Relaxed structures: Hf(0001) on LiYF4(112) (scheelite structure)

The metal film is strained to fit the substrate, and the learned potential PET-MAD placed it. DFT then relaxed the substrate's upper half and the film's two nearest planes, with the rest of the film rigid.

The substrate's slab alone (72 F, 18 Li and 18 Y atoms), relaxed in r2SCAN+rVV10:
108
Lattice="0 6.4623 0 -21.7839 0 0 0 0 29.0988" pbc="T T F"
F -15.721 0.809 5.5
F -8.459 0.809 5.5
F -1.198 0.809 5.5
F -18.244 5.167 5.834
F -10.982 5.167 5.834
F -3.721 5.167 5.834
F -20.157 1.029 5.938
F -12.896 1.029 5.938
F -5.635 1.029 5.938
F -21.628 4.51 6.214
F -14.367 4.51 6.214
F -7.106 4.51 6.214
Li -19.885 5.692 6.499
Li -12.624 5.692 6.499
Li -5.363 5.692 6.499
Y -21.757 2.245 6.705
Y -14.495 2.245 6.705
Y -7.234 2.245 6.705
Li -18.256 2.269 6.659
Li -10.995 2.269 6.659
Li -3.734 2.269 6.659
F -16.556 3.228 6.669
F -9.295 3.228 6.669
F -2.033 3.228 6.669
Y -16.354 5.529 6.69
Y -9.093 5.529 6.69
Y -1.832 5.529 6.69
F -19.759 2.961 7.533
F -12.498 2.961 7.533
F -5.236 2.961 7.533
F -17.621 0.779 7.56
F -10.359 0.779 7.56
F -3.098 0.779 7.56
F -14.873 0.409 7.892
F -7.612 0.409 7.892
F -0.351 0.409 7.892
F -19.549 5.452 8.483
F -12.287 5.452 8.483
F -5.026 5.452 8.483
F -14.752 3.07 8.804
F -7.491 3.07 8.804
F -0.229 3.07 8.804
F -16.752 5.169 8.842
F -9.491 5.169 8.842
F -2.23 5.169 8.842
F -17.945 2.619 9.544
F -10.683 2.619 9.544
F -3.422 2.619 9.544
Y -18.153 0.343 9.683
Li -14.523 0.343 9.683
Y -10.892 0.343 9.683
Li -7.261 0.343 9.683
Y -3.631 0.343 9.683
Li 0 0.343 9.683
Y -19.969 3.574 9.684
Li -16.338 3.574 9.684
Y -12.707 3.574 9.684
Li -9.077 3.574 9.684
Y -5.446 3.574 9.684
Li -1.815 3.574 9.684
F -20.176 1.308 9.792
F -12.916 1.307 9.802
F -5.654 1.308 9.796
F -21.37 5.212 10.526
F -14.112 5.208 10.529
F -6.846 5.209 10.527
F -16.114 0.84 10.568
F -8.851 0.843 10.564
F -1.588 0.842 10.568
F -18.573 4.928 10.885
F -11.317 4.929 10.884
F -4.051 4.929 10.885
F -15.993 3.497 11.477
F -8.716 3.498 11.479
F -1.471 3.508 11.477
F -18.38 0.958 11.831
F -11.109 0.965 11.834
F -3.847 0.959 11.832
F -20.51 3.135 11.804
F -13.248 3.124 11.806
F -5.976 3.128 11.804
F -21.573 0.688 12.7
F -14.328 0.677 12.7
F -7.047 0.676 12.697
Li -19.883 1.645 12.718
Li -12.646 1.602 12.68
Li -5.358 1.63 12.697
Y -16.387 1.664 12.665
Y -9.104 1.666 12.665
Y -1.849 1.672 12.667
Y -21.773 4.85 12.675
Y -14.517 4.836 12.676
Y -7.245 4.839 12.678
Li -18.238 4.694 12.865
Li -10.968 4.696 12.871
Li -3.706 4.689 12.863
F -16.515 5.85 13.148
F -9.238 5.86 13.14
F -1.982 5.866 13.154
F -17.986 2.884 13.426
F -10.676 2.908 13.44
F -3.429 2.884 13.439
F -19.883 5.217 13.529
F -12.621 5.218 13.517
F -5.361 5.201 13.529
F -15.155 3.098 13.87
F -7.865 3.095 13.867
F -0.612 3.104 13.867

The substrate's slab alone (72 F, 18 Li and 18 Y atoms), relaxed in r2SCAN+rVV10:
108
Lattice="0 6.4623 0 -21.7839 0 0 0 0 29.0988" pbc="T T F"
F -15.721 0.809 5.5
F -8.459 0.809 5.5
F -1.198 0.809 5.5
F -18.244 5.167 5.834
F -10.982 5.167 5.834
F -3.721 5.167 5.834
F -20.157 1.029 5.938
F -12.896 1.029 5.938
F -5.635 1.029 5.938
F -21.628 4.51 6.214
F -14.367 4.51 6.214
F -7.106 4.51 6.214
Li -19.885 5.692 6.499
Li -12.624 5.692 6.499
Li -5.363 5.692 6.499
Y -21.757 2.245 6.705
Y -14.495 2.245 6.705
Y -7.234 2.245 6.705
Li -18.256 2.269 6.659
Li -10.995 2.269 6.659
Li -3.734 2.269 6.659
F -16.556 3.228 6.669
F -9.295 3.228 6.669
F -2.033 3.228 6.669
Y -16.354 5.529 6.69
Y -9.093 5.529 6.69
Y -1.832 5.529 6.69
F -19.759 2.961 7.533
F -12.498 2.961 7.533
F -5.236 2.961 7.533
F -17.621 0.779 7.56
F -10.359 0.779 7.56
F -3.098 0.779 7.56
F -14.873 0.409 7.892
F -7.612 0.409 7.892
F -0.351 0.409 7.892
F -19.549 5.452 8.483
F -12.287 5.452 8.483
F -5.026 5.452 8.483
F -14.752 3.07 8.804
F -7.491 3.07 8.804
F -0.229 3.07 8.804
F -16.752 5.169 8.842
F -9.491 5.169 8.842
F -2.23 5.169 8.842
F -17.945 2.619 9.544
F -10.683 2.619 9.544
F -3.422 2.619 9.544
Y -18.153 0.343 9.683
Li -14.523 0.343 9.683
Y -10.892 0.343 9.683
Li -7.261 0.343 9.683
Y -3.631 0.343 9.683
Li 0 0.343 9.683
Y -19.969 3.574 9.684
Li -16.338 3.574 9.684
Y -12.707 3.574 9.684
Li -9.077 3.574 9.684
Y -5.446 3.574 9.684
Li -1.815 3.574 9.684
F -20.177 1.298 9.823
F -12.916 1.298 9.823
F -5.655 1.298 9.823
F -21.373 5.208 10.524
F -14.112 5.208 10.524
F -6.851 5.208 10.524
F -16.11 0.845 10.564
F -8.849 0.845 10.564
F -1.588 0.845 10.564
F -18.576 4.926 10.885
F -11.314 4.926 10.885
F -4.053 4.926 10.885
F -15.993 3.505 11.475
F -8.731 3.505 11.475
F -1.47 3.505 11.475
F -18.367 0.954 11.833
F -11.105 0.954 11.833
F -3.844 0.954 11.833
F -20.505 3.136 11.805
F -13.244 3.136 11.805
F -5.983 3.136 11.805
F -21.57 0.686 12.699
F -14.309 0.686 12.699
F -7.048 0.686 12.699
Li -19.869 1.647 12.708
Li -12.607 1.647 12.708
Li -5.346 1.647 12.708
Y -16.37 1.669 12.662
Y -9.108 1.669 12.662
Y -1.847 1.669 12.662
Y -21.773 4.847 12.675
Y -14.512 4.847 12.675
Y -7.251 4.847 12.675
Li -18.244 4.684 12.865
Li -10.983 4.684 12.865
Li -3.722 4.684 12.865
F -16.499 5.865 13.152
F -9.238 5.865 13.152
F -1.977 5.865 13.152
F -17.972 2.882 13.43
F -10.711 2.882 13.43
F -3.449 2.882 13.43
F -19.886 5.206 13.534
F -12.625 5.206 13.534
F -5.363 5.206 13.534
F -15.146 3.106 13.866
F -7.884 3.106 13.866
F -0.623 3.106 13.866

The strained film alone (64 Hf atoms), relaxed in r2SCAN+rVV10:
64
Lattice="0 6.4623 0 -21.7839 0 0 0 0 29.0988" pbc="T T F"
Hf -18.112 0.736 16.054
Hf -12.666 0.736 16.054
Hf -7.22 0.736 16.054
Hf -1.774 0.736 16.054
Hf -20.835 2.352 16.054
Hf -15.389 2.352 16.054
Hf -9.943 2.352 16.054
Hf -4.497 2.352 16.054
Hf -18.112 3.967 16.054
Hf -12.666 3.967 16.054
Hf -7.22 3.967 16.054
Hf -1.774 3.967 16.054
Hf -20.835 5.583 16.054
Hf -15.389 5.583 16.054
Hf -9.943 5.583 16.054
Hf -4.497 5.583 16.054
Hf -21.709 0.733 18.415
Hf -16.263 0.733 18.415
Hf -10.817 0.733 18.415
Hf -5.371 0.733 18.415
Hf -18.986 2.348 18.415
Hf -13.54 2.348 18.415
Hf -8.094 2.348 18.415
Hf -2.648 2.348 18.415
Hf -21.709 3.964 18.415
Hf -16.263 3.964 18.415
Hf -10.817 3.964 18.415
Hf -5.371 3.964 18.415
Hf -18.986 5.58 18.415
Hf -13.54 5.58 18.415
Hf -8.094 5.58 18.415
Hf -2.648 5.58 18.415
Hf -18.149 0.731 21.047
Hf -12.703 0.731 21.047
Hf -7.257 0.731 21.047
Hf -1.811 0.731 21.047
Hf -20.872 2.347 21.047
Hf -15.426 2.347 21.047
Hf -9.98 2.347 21.047
Hf -4.534 2.347 21.047
Hf -18.149 3.963 21.047
Hf -12.703 3.963 21.047
Hf -7.257 3.963 21.047
Hf -1.811 3.963 21.047
Hf -20.872 5.578 21.047
Hf -15.426 5.578 21.047
Hf -9.98 5.578 21.047
Hf -4.534 5.578 21.047
Hf -21.779 0.731 23.561
Hf -16.333 0.731 23.561
Hf -10.887 0.731 23.561
Hf -5.441 0.731 23.561
Hf -19.056 2.347 23.561
Hf -13.611 2.347 23.561
Hf -8.164 2.347 23.561
Hf -2.718 2.347 23.561
Hf -21.779 3.963 23.561
Hf -16.333 3.963 23.561
Hf -10.887 3.963 23.561
Hf -5.441 3.963 23.561
Hf -19.056 5.578 23.561
Hf -13.611 5.578 23.561
Hf -8.164 5.578 23.561
Hf -2.718 5.578 23.561
